Relaxed structures from a DFT study of interstitial H near the interface of monoclinic ZrO2(001) on amorphous SiO2

They can include metastable forms and reference structures, such as a clean host or a free molecule. Learned potentials proposed many of the starting structures, and made any amorphous part.

A periodic cell (HO178Si39Zr50, charge -1), relaxed in HSE06:
268
Lattice="11.5549 0 0 0.1303 11.6515 0 0 0 26.6745" pbc="T T T"
O 0.555 4.109 0.109
O 2.913 8.687 0.145
O 8.034 8.874 0.141
O 3.509 11.411 0.112
O 10.619 1.837 0.177
O 1.186 6.798 0.234
O 6.31 4.155 0.392
O 0.617 9.376 0.543
O 2.833 2.292 0.556
O 9.742 5.351 0.552
O 7.537 0.272 0.702
Zr 5.779 11.481 0.728
O 5.481 7.064 0.858
Zr 10.108 9.062 1.025
Zr 3.56 6.808 1.065
Zr 0.835 2.247 1.292
Zr 7.895 4.494 1.342
Zr 4.841 3.193 1.45
Zr 9.224 0.78 1.485
Zr 0.168 5.631 1.634
Zr 2.471 10.175 1.597
Zr 6.893 8.018 1.731
O 1.244 0.311 1.818
O 3.732 4.9 1.819
O 8.458 2.701 1.935
O 5.956 9.789 1.926
O 10.76 7.4 2.059
O 5.538 1.446 2.402
O 7.839 6.195 2.54
O 10.225 10.769 2.451
O 0.957 3.818 2.589
O 3.35 8.441 2.625
O 10.97 1.753 2.802
O 1.8 6.315 2.814
O 8.73 8.708 2.763
O 3.943 11.04 2.815
O 6.418 4.011 2.921
O 3.613 2.862 3.277
O 10.438 5.145 3.267
O 1.294 9.815 3.299
O 8.252 0.562 3.375
O 5.988 7.637 3.567
Zr 0.273 0.004 3.705
Zr 7.291 2.328 3.832
Zr 2.715 4.643 3.754
Zr 9.609 7.014 3.785
Zr 4.93 9.42 3.804
Zr 4.055 1.058 4.077
Zr 8.767 10.364 4.142
Zr 11.009 3.393 4.223
Zr 1.839 8 4.176
Zr 6.44 5.708 4.272
O 1.992 0.795 4.442
O 4.423 5.419 4.531
O 6.754 10.114 4.501
O 11.374 7.588 4.606
O 9.026 3.023 4.666
O 5.952 1.324 5.094
O 1.366 3.666 5.13
O 10.672 10.65 5.078
O 8.341 5.972 5.211
O 3.71 8.323 5.206
O 11.278 1.482 5.391
O 2.15 6.128 5.441
O 9.093 8.438 5.42
O 4.476 10.803 5.389
O 6.752 3.794 5.479
O 3.67 2.057 5.945
O 1.415 9.057 5.936
O 10.662 4.438 6.029
O 8.4 11.309 5.995
O 6.051 6.632 6.128
Zr 1.657 1.761 6.342
Zr 4.011 6.399 6.445
Zr 10.992 8.669 6.392
Zr 6.375 11.038 6.37
Zr 8.686 4.013 6.559
Zr 10.048 0.353 6.711
H 8.428 1.929 6.828
Zr 5.42 2.77 6.786
Zr 3.178 9.734 6.79
Zr 0.848 5.143 6.855
Zr 7.81 7.392 6.862
O 6.804 9.179 7.141
O 2.222 11.544 7.066
O 4.418 4.553 7.173
O 11.455 6.94 7.29
O 6.273 1.039 7.739
O 1.641 3.384 7.732
O 10.987 10.354 7.651
O 4.069 8.039 7.817
O 0.127 1.253 7.936
O 8.665 5.728 7.87
O 4.873 10.597 7.98
O 7.079 3.637 8.07
O 2.531 5.984 8.067
O 9.477 8.264 8.105
O 9.663 3.132 8.249
O 9.002 0.168 8.528
O 2.047 9.386 8.521
O 4.322 2.453 8.585
O 11.477 4.928 8.777
O 6.749 7.11 8.759
Zr 1.162 11.236 8.911
Zr 8.097 1.937 8.958
Zr 3.333 4.229 9.027
Zr 5.751 8.893 9.004
Zr 10.377 6.614 9.179
Zr 4.794 0.62 9.344
Zr 11.477 2.945 9.338
Zr 9.498 9.938 9.406
Zr 7.2 5.267 9.508
Zr 2.539 7.652 9.506
O 2.787 0.236 9.71
O 7.49 9.676 9.739
O 5.164 4.935 9.909
O 0.555 7.325 9.999
O 11.357 10.337 10.214
O 6.688 0.898 10.328
O 2.006 3.262 10.329
O 4.464 7.829 10.448
O 0.552 1.101 10.457
O 9.707 2.016 10.461
O 9.06 5.501 10.511
O 7.485 3.374 10.611
O 2.875 5.671 10.634
O 5.231 10.32 10.573
O 9.836 8.083 10.832
O 4.387 1.661 11.112
O 2.161 9.004 11.13
O 9.069 11.003 11.201
O 11.27 3.904 11.253
Zr 2.337 1.239 11.551
O 6.768 6.191 11.581
Zr 10.613 0.383 11.687
Zr 4.763 5.974 11.652
Zr 7.155 10.575 11.656
Zr 6.205 2.244 11.843
Zr 9.271 3.683 11.753
Zr 0.178 8.487 11.809
Zr 1.558 4.633 11.975
Zr 3.903 9.577 11.968
Zr 8.501 7.128 12.44
O 7.568 8.831 12.387
O 3.086 11.27 12.38
O 5.051 3.896 12.538
O 1.473 6.966 12.515
O 11.189 10.238 12.719
O 2.567 2.934 12.866
O 0.651 0.65 12.999
O 7.287 0.726 12.961
O 9.717 1.754 13.105
O 3.989 7.791 13.063
O 5.546 10.648 13.12
O 7.643 3.132 13.161
O 9.44 5.057 13.203
O 3.282 5.441 13.23
O 10.594 7.215 13.267
Si 4.018 3.144 13.563
O 0.477 4.873 13.605
Si 2.697 6.92 13.568
O 4.793 1.634 13.651
Si 8.262 1.766 13.803
Si 10.722 5.707 13.981
O 1.473 9.549 14.048
Si 0.548 11.021 14.062
Si 5.015 0.075 14.255
O 8.117 7.04 14.425
O 10.706 10.914 14.993
O 3.881 11.089 14.974
O 3.927 3.603 15.069
O 2.215 7.289 15.075
O 1.296 0.07 15.351
O 8.105 1.734 15.419
O 6.047 0.267 15.475
Si 1.529 8.713 15.457
O 10.616 5.495 15.589
O 8.969 9.097 15.847
Si 8.228 7.651 15.895
O 11.563 8.631 15.982
Si 10.404 9.782 16.086
Si 2.712 11.114 16.066
Si 6.793 1.387 16.345
O 6.76 7.835 16.531
O 2.426 9.562 16.501
O 5.885 2.719 16.598
Si 4.5 3.579 16.562
O 4.67 5.132 16.953
O 8.985 6.75 17.041
Si 10.315 5.849 17.132
O 3.097 0.283 17.349
O 3.348 2.921 17.476
O 10.432 10.412 17.568
O 11.573 6.664 17.743
O 4.528 7.726 17.719
O 7.131 0.732 17.784
Si 6.036 8.338 17.864
Si 4.106 6.188 18.044
O 6.275 9.928 17.957
O 10.129 4.617 18.218
O 2.519 6.065 18.221
Si 2.924 1.586 18.268
O 1.392 1.656 18.745
Si 7.034 11.104 18.775
Si 1.108 6.427 18.9
Si 10.123 10.653 19.118
O 6.582 7.742 19.284
O 8.508 10.7 19.339
O 4.847 5.756 19.413
O 3.948 1.495 19.499
O 10.713 0.373 19.567
Si 10.744 4.367 19.727
O 0.567 5.216 19.829
O 1.269 7.76 19.777
Si 0.307 1.444 19.924
O 10.796 9.47 20.01
O 6.023 11.42 20.002
O 11.079 2.837 20.084
Si 6.069 6.489 20.16
O 7.301 5.481 20.364
O 1.782 10.193 20.524
Si 4.783 0.75 20.647
Si 0.678 8.997 20.597
O 9.733 4.842 20.9
O 1.134 0.975 21.261
O 5.68 1.838 21.425
O 3.646 0.001 21.565
Si 8.282 5.012 21.556
O 5.469 6.897 21.618
Si 2.178 11.32 21.634
O 7.694 3.59 22.137
O 5.201 4.285 22.112
O 0.516 8.584 22.159
Si 6.18 3.026 22.376
Si 5.06 5.782 22.718
O 8.305 6.186 22.7
O 1.742 10.691 23.086
O 3.58 5.908 23.291
Si 0.774 9.428 23.513
O 6.025 2.419 23.88
O 6.068 5.918 23.973
Si 7.489 6.653 24.041
O 10.913 9.923 24.084
O 7.247 8.224 24.319
O 10.23 0.703 24.47
O 11.338 2.993 24.542
O 1.765 4.638 24.484
O 8.405 10.47 24.596
O 3.546 1.446 24.687
Si 3.261 5.172 24.708
O 1.381 8.497 24.688
O 10.864 5.533 24.857
Si 9.921 10.856 24.926
Si 4.843 2.419 24.968
O 4.229 3.905 25.023
Si 0.367 4.366 25.176
Si 11.207 1.616 25.334
O 8.293 6.067 25.316
Si 7.396 9.46 25.383
O 1.158 1.076 25.771
O 6.074 10.265 25.81
O 3.468 6.181 25.893
Si 9.81 6.251 25.852
Si 2.796 1.093 26.084
O 10.247 7.762 26.101
Si 1.414 8.283 26.29
O 5.298 1.841 26.428
O 10.065 10.836 26.54

A periodic cell (HO178Si39Zr50, charge -1), relaxed in HSE06:
268
Lattice="11.5549 0 0 0.1303 11.6515 0 0 0 26.6745" pbc="T T T"
O 0.534 4.12 0.093
O 2.876 8.71 0.126
O 8.008 8.898 0.129
O 3.48 11.421 0.099
O 10.598 1.841 0.15
O 1.165 6.807 0.229
O 6.233 4.188 0.35
O 2.79 2.3 0.536
O 0.58 9.385 0.532
O 9.721 5.353 0.552
O 7.504 0.27 0.668
Zr 5.743 11.493 0.712
O 5.44 7.093 0.839
Zr 3.519 6.83 1.036
Zr 10.072 9.083 1.018
Zr 0.798 2.246 1.282
Zr 7.83 4.511 1.288
Zr 4.78 3.219 1.434
Zr 9.186 0.792 1.453
Zr 0.126 5.634 1.624
Zr 2.428 10.185 1.589
Zr 6.855 8.046 1.709
O 1.202 0.322 1.812
O 3.662 4.92 1.793
O 8.382 2.705 1.851
O 5.924 9.817 1.925
O 10.721 7.417 2.041
O 5.498 1.463 2.386
O 10.184 10.785 2.433
O 7.783 6.214 2.489
O 0.902 3.814 2.583
O 3.3 8.451 2.607
O 10.911 1.754 2.785
O 1.735 6.319 2.818
O 8.685 8.731 2.756
O 3.9 11.051 2.799
O 6.35 4.032 2.865
O 8.196 0.571 3.338
O 3.56 2.874 3.263
O 10.401 5.163 3.254
O 1.243 9.824 3.29
O 5.94 7.658 3.545
Zr 0.206 0.005 3.708
Zr 2.646 4.648 3.745
Zr 7.196 2.314 3.754
Zr 9.566 7.036 3.756
Zr 4.894 9.448 3.806
Zr 3.997 1.056 4.064
Zr 10.937 3.39 4.202
Zr 6.357 5.735 4.207
Zr 1.774 8.007 4.159
Zr 8.705 10.393 4.154
O 1.94 0.796 4.434
O 4.355 5.426 4.504
O 6.71 10.135 4.521
O 8.929 3.061 4.55
O 11.309 7.594 4.601
O 5.877 1.353 5.06
O 1.298 3.678 5.138
O 8.27 5.984 5.147
O 10.601 10.662 5.081
O 3.651 8.326 5.184
O 11.242 1.483 5.385
O 6.673 3.811 5.423
O 2.091 6.125 5.441
O 9.036 8.447 5.416
O 4.418 10.821 5.369
O 3.593 2.072 5.933
O 1.331 9.046 5.917
O 10.575 4.433 5.994
O 8.335 11.384 6.01
O 5.997 6.598 6.087
Zr 1.59 1.747 6.336
Zr 8.545 4.091 6.399
Zr 3.953 6.426 6.429
Zr 10.929 8.688 6.396
Zr 6.328 11.055 6.445
Zr 5.321 2.8 6.734
Zr 9.975 0.418 6.763
Zr 0.778 5.112 6.828
Zr 7.751 7.381 6.82
Zr 3.103 9.733 6.757
O 6.671 9.104 7.028
O 2.076 11.526 7.039
O 9.056 2.266 7.181
O 4.393 4.59 7.183
O 11.412 6.916 7.279
O 6.233 1.177 7.659
O 10.942 10.371 7.678
O 1.646 3.393 7.752
O 8.65 5.714 7.806
O 4.008 8.03 7.798
O 4.581 10.625 7.916
O 0.102 1.305 8.011
O 7.103 3.691 8.034
O 2.471 5.959 8.075
O 9.436 8.263 8.092
O 1.97 9.365 8.516
H 6.615 10.815 8.516
O 8.894 0.102 8.589
O 4.308 2.462 8.58
O 11.238 4.755 8.665
O 6.722 7.117 8.7
Zr 5.805 9.018 8.926
Zr 1.119 11.21 8.922
Zr 7.986 1.928 8.953
Zr 3.369 4.241 9.019
Zr 10.336 6.585 9.132
Zr 4.827 0.554 9.283
Zr 0.168 2.934 9.418
Zr 9.453 9.933 9.416
Zr 7.17 5.298 9.459
Zr 2.542 7.641 9.465
O 2.75 0.257 9.683
O 9.727 2.467 9.939
O 5.16 4.969 9.903
O 0.555 7.174 9.961
O 7.555 9.393 9.962
O 11.333 10.235 10.237
O 6.69 0.89 10.296
O 2.034 3.225 10.346
O 9.027 5.438 10.442
O 4.454 7.86 10.428
O 0.5 1.005 10.61
O 7.412 3.352 10.574
O 5.25 10.355 10.557
O 2.88 5.653 10.671
O 9.822 7.951 10.831
O 4.39 1.622 11.077
O 2.133 8.943 11.125
O 9.053 11.062 11.204
O 11.35 3.933 11.299
Zr 2.389 1.22 11.534
Zr 9.293 3.685 11.631
Zr 4.767 6.019 11.648
O 6.768 6.248 11.594
Zr 7.169 10.509 11.706
Zr 6.192 2.228 11.812
Zr 0.138 8.331 11.759
Zr 3.887 9.555 11.895
Zr 10.859 11.647 11.888
Zr 1.586 4.643 12.061
O 3.056 11.239 12.364
O 5.056 3.888 12.524
Zr 8.501 7.124 12.488
O 1.493 6.954 12.606
O 7.701 8.887 12.609
O 11.118 9.931 12.74
O 7.254 0.696 12.942
O 9.709 1.652 12.892
O 2.591 2.928 12.881
O 4.021 7.826 13.047
O 7.694 3.102 13.079
O 9.462 4.991 13.146
O 5.501 10.609 13.138
O 0.686 0.627 13.243
O 3.34 5.48 13.302
O 10.592 7.136 13.29
O 4.81 1.619 13.634
Si 4.05 3.133 13.566
Si 2.751 6.963 13.615
Si 8.302 1.728 13.694
O 0.508 4.848 13.687
Si 10.7 5.63 13.993
Si 5.053 0.074 14.261
O 1.599 9.879 14.321
O 8.171 6.952 14.482
Si 0.812 11.332 14.533
O 3.961 3.573 15.077
O 2.323 7.46 15.103
O 10.866 11.044 15.131
O 3.919 11.211 15.087
O 8.2 1.709 15.324
O 6.135 0.26 15.439
O 10.529 5.384 15.595
Si 1.659 8.857 15.588
O 9.1 9.108 15.701
O 1.477 0.335 15.811
Si 8.343 7.673 15.893
O 0.134 8.723 16.094
Si 10.476 9.815 16.117
Si 6.896 1.394 16.28
Si 2.924 11.196 16.335
O 5.997 2.74 16.524
Si 4.604 3.589 16.541
O 6.896 7.892 16.56
O 2.557 9.646 16.696
O 4.75 5.154 16.899
Si 10.379 5.833 17.134
O 9.144 6.866 17.079
O 3.494 2.938 17.511
O 3.414 0.291 17.615
O 0.19 6.55 17.623
O 10.346 10.404 17.602
O 7.224 0.756 17.732
O 4.652 7.73 17.726
Si 6.153 8.358 17.893
Si 4.229 6.188 18.034
O 6.371 9.95 17.987
O 10.146 4.668 18.282
O 2.651 6.084 18.284
Si 3.075 1.669 18.398
O 1.506 1.681 18.754
Si 7.082 11.175 18.772
Si 1.195 6.428 18.871
Si 10.137 10.712 19.155
O 6.688 7.75 19.312
O 5.012 5.711 19.361
O 8.533 10.816 19.424
O 10.796 0.42 19.516
O 3.997 1.733 19.708
O 1.25 7.806 19.692
Si 10.807 4.402 19.769
O 0.627 5.261 19.838
Si 0.393 1.474 19.914
O 6.01 11.519 19.933
O 10.815 9.533 20.043
O 11.173 2.869 20.08
Si 6.175 6.478 20.164
O 7.413 5.488 20.402
O 1.826 10.198 20.517
Si 0.704 9.018 20.579
Si 4.837 0.809 20.722
O 9.824 4.842 20.982
O 1.189 0.98 21.258
O 5.81 1.771 21.565
Si 8.363 5.023 21.62
O 5.501 6.868 21.593
Si 2.22 11.318 21.636
O 3.822 11.645 21.573
O 5.252 4.256 22.097
O 0.551 8.578 22.134
O 7.762 3.609 22.209
Si 6.253 3.033 22.448
Si 5.076 5.756 22.692
O 8.348 6.206 22.751
O 1.758 10.687 23.077
O 3.587 5.881 23.24
Si 0.77 9.431 23.493
O 6.062 2.49 23.967
O 6.068 5.905 23.957
O 10.901 9.939 24.034
Si 7.476 6.66 24.063
O 7.217 8.23 24.32
O 10.211 0.712 24.442
O 11.336 3.001 24.521
O 1.725 4.698 24.459
O 8.388 10.471 24.568
O 3.544 1.459 24.676
Si 3.233 5.202 24.68
O 1.347 8.498 24.677
O 10.812 5.53 24.849
Si 9.906 10.861 24.893
Si 4.822 2.451 24.988
O 4.173 3.92 25.023
Si 0.34 4.382 25.163
Si 11.192 1.621 25.308
O 8.246 6.077 25.362
Si 7.372 9.479 25.369
O 1.139 1.067 25.737
O 3.45 6.232 25.845
O 6.046 10.279 25.789
Si 9.78 6.259 25.858
Si 2.771 1.099 26.064
O 10.22 7.771 26.089
Si 1.378 8.292 26.28
O 5.255 1.857 26.445
O 10.045 10.841 26.507
